Relaxed structures: P-3m1 SrMg2Bi2(0001) on P-3m1 Ag2BaS2(0001)

3 cells of SrMg2Bi2(0001) on 4 of Ag2BaS2(0001), with [01-10] along [11-20]; the film is strained by +4.8% and +4.8% in the plane and −3.0% along its normal. The learned potential PET-MAD placed the film on the substrate, for up to three pairs of terminations. DFT then relaxed up to 6 Å on each side of the interface, with the rest of the substrate held and the rest of the film rigid, and the same atoms of each slab alone.

The interface (32 Ag, 16 Ba, 18 Bi, 18 Mg, 32 S and 9 Sr atoms), relaxed in r2SCAN+rVV10:
125
Lattice="8.7052 0 0 -4.3526 7.5389 0 0 0 64" pbc="T T F"
Ag 2.178 1.256 7.346
Ag 6.531 1.256 7.346
Ag 0.002 5.025 7.346
Ag 4.354 5.025 7.346
S 0.001 2.513 7.819
S 4.354 2.513 7.819
S -2.175 6.282 7.819
S 2.178 6.282 7.819
Ba 0.002 0 9.748
Ba 4.355 0 9.748
Ba -2.174 3.77 9.748
Ba 2.179 3.77 9.748
S 2.179 1.255 11.591
S 6.532 1.255 11.591
S 0.003 5.025 11.591
S 4.355 5.025 11.591
Ag 0 2.513 12.475
Ag 4.353 2.513 12.475
Ag -2.176 6.282 12.475
Ag 2.176 6.282 12.475
Ag 2.176 1.256 14.255
Ag 6.529 1.256 14.255
Ag 0 5.026 14.255
Ag 4.353 5.026 14.255
S 0 2.513 15.123
S 4.353 2.513 15.123
S -2.176 6.282 15.123
S 2.176 6.282 15.123
Ba 0 0 16.966
Ba 4.353 0 16.966
Ba -2.176 3.77 16.966
Ba 2.176 3.77 16.966
S 2.176 1.256 18.809
S 6.529 1.256 18.809
S 0 5.026 18.809
S 4.353 5.026 18.809
Ag 0 2.513 19.678
Ag 4.353 2.513 19.678
Ag -2.176 6.282 19.678
Ag 2.176 6.282 19.678
Ag 2.176 1.256 21.458
Ag 6.529 1.256 21.458
Ag 0 5.026 21.458
Ag 4.353 5.026 21.458
S 0 2.513 22.326
S 4.353 2.513 22.326
S -2.176 6.282 22.326
S 2.176 6.282 22.326
Ba 0 0 24.169
Ba 4.353 0 24.169
Ba -2.176 3.77 24.169
Ba 2.176 3.77 24.169
S 2.176 1.256 26.012
S 6.529 1.256 26.012
S 0 5.026 26.012
S 4.353 5.026 26.012
Ag 0 2.513 26.881
Ag 4.353 2.513 26.881
Ag -2.176 6.282 26.881
Ag 2.176 6.282 26.881
Ag 2.176 1.256 28.661
Ag 6.529 1.256 28.661
Ag 0 5.026 28.661
Ag 4.353 5.026 28.661
S 0.026 2.529 29.532
S 4.339 2.511 29.549
S -2.168 6.237 29.53
S 2.156 6.303 29.525
Ba 0.008 0 31.315
Ba 6.53 3.684 31.426
Ba 2.189 3.843 31.377
Ba -0.044 7.538 31.397
S 6.521 1.065 33.152
S 2.069 1.386 33.241
S 4.456 5.096 33.2
S -0.051 5.011 33.318
Ag -2.259 6.41 34.233
Ag -0.162 2.293 34.268
Ag 2.128 6.314 34.254
Mg 3.111 2.168 35.301
Ag 5.339 3.926 35.291
Mg -0.158 4.902 35.805
Mg 4.171 7.384 35.881
Bi 2.694 4.869 36.728
Bi 7.173 2.433 36.813
Bi -1.698 7.317 36.902
Sr 1.25 2.413 38.748
Sr 5.592 4.856 38.723
Sr 1.26 7.405 38.658
Bi 4.149 2.384 40.646
Bi -0.203 4.896 40.646
Bi 4.149 7.41 40.646
Mg 7.053 2.383 41.534
Mg 2.701 4.896 41.534
Mg -1.652 7.409 41.534
Mg 4.15 2.381 43.568
Mg -0.203 4.894 43.568
Mg 4.15 7.407 43.568
Bi 7.052 2.382 44.458
Bi 2.699 4.895 44.458
Bi -1.654 7.408 44.458
Sr 1.248 2.382 46.404
Sr 5.601 4.895 46.404
Sr 1.248 7.408 46.404
Bi 4.149 2.384 48.346
Bi -0.203 4.896 48.346
Bi 4.149 7.41 48.346
Mg 7.053 2.383 49.234
Mg 2.701 4.896 49.234
Mg -1.652 7.409 49.234
Mg 4.15 2.381 51.268
Mg -0.203 4.894 51.268
Mg 4.15 7.407 51.268
Bi 7.052 2.382 52.158
Bi 2.699 4.895 52.158
Bi -1.654 7.408 52.158
Sr 1.252 2.384 54.124
Sr 5.604 4.897 54.124
Sr 1.252 7.41 54.124
Bi 4.146 2.381 56.178
Bi -0.207 4.894 56.178
Bi 4.146 7.407 56.178
Mg 7.047 2.381 56.626
Mg 2.694 4.894 56.626
Mg -1.658 7.407 56.626

The strained slab of P-3m1 SrMg2Bi2(0001) alone (18 Bi, 18 Mg and 9 Sr atoms), relaxed in r2SCAN+rVV10:
45
Lattice="8.7052 0 0 -4.3526 7.5389 0 0 0 33.6" pbc="T T F"
Mg 4.151 2.372 6.545
Mg -0.202 4.886 6.545
Mg 4.151 7.399 6.546
Bi 7.056 2.378 7.014
Bi 2.703 4.89 7.014
Bi -1.651 7.403 7.014
Sr 1.251 2.375 9.108
Sr 5.604 4.887 9.108
Sr 1.251 7.401 9.107
Bi 4.153 2.378 11.037
Bi -0.2 4.891 11.037
Bi 4.153 7.404 11.037
Mg 7.057 2.378 11.925
Mg 2.704 4.891 11.925
Mg -1.648 7.404 11.925
Mg 4.153 2.375 13.96
Mg -0.199 4.888 13.96
Mg 4.153 7.401 13.96
Bi 7.055 2.377 14.85
Bi 2.703 4.89 14.85
Bi -1.65 7.403 14.85
Sr 1.252 2.377 16.796
Sr 5.605 4.89 16.796
Sr 1.252 7.403 16.796
Bi 4.153 2.378 18.738
Bi -0.2 4.891 18.738
Bi 4.153 7.404 18.738
Mg 7.057 2.378 19.626
Mg 2.704 4.891 19.626
Mg -1.648 7.404 19.626
Mg 4.153 2.375 21.66
Mg -0.199 4.888 21.66
Mg 4.153 7.401 21.66
Bi 7.055 2.377 22.55
Bi 2.703 4.89 22.55
Bi -1.65 7.403 22.55
Sr 1.255 2.379 24.516
Sr 5.608 4.892 24.516
Sr 1.255 7.405 24.516
Bi 4.15 2.376 26.57
Bi -0.203 4.889 26.57
Bi 4.15 7.402 26.57
Mg 7.051 2.376 27.018
Mg 2.698 4.889 27.018
Mg -1.655 7.402 27.018
